Relaxed crystal structures

TiNbSbO6 (Pna21), relaxed in r2SCAN:
{"group": "Pna2_1", "cell": {"a": 11.081, "b": 5.404, "c": 7.752}, "sites": [["Sb", "4a", 0.0298, 0.6252, 0.2], ["Ti", "4a", 0.1369, 0.0304, 0.9458], ["Nb", "4a", 0.1508, 0.0419, 0.4507], ["O", "4a", 0.9773, 0.2256, -0.0422], ["O", "4a", 0.9769, 0.2318, 0.4349], ["O", "4a", 0.2194, 0.3444, 0.0019], ["O", "4a", 0.2258, 0.3487, 0.3889], ["O", "4a", 0.1389, 0.9395, 0.1954], ["O", "4a", 0.1196, 0.144, 0.6975]]}
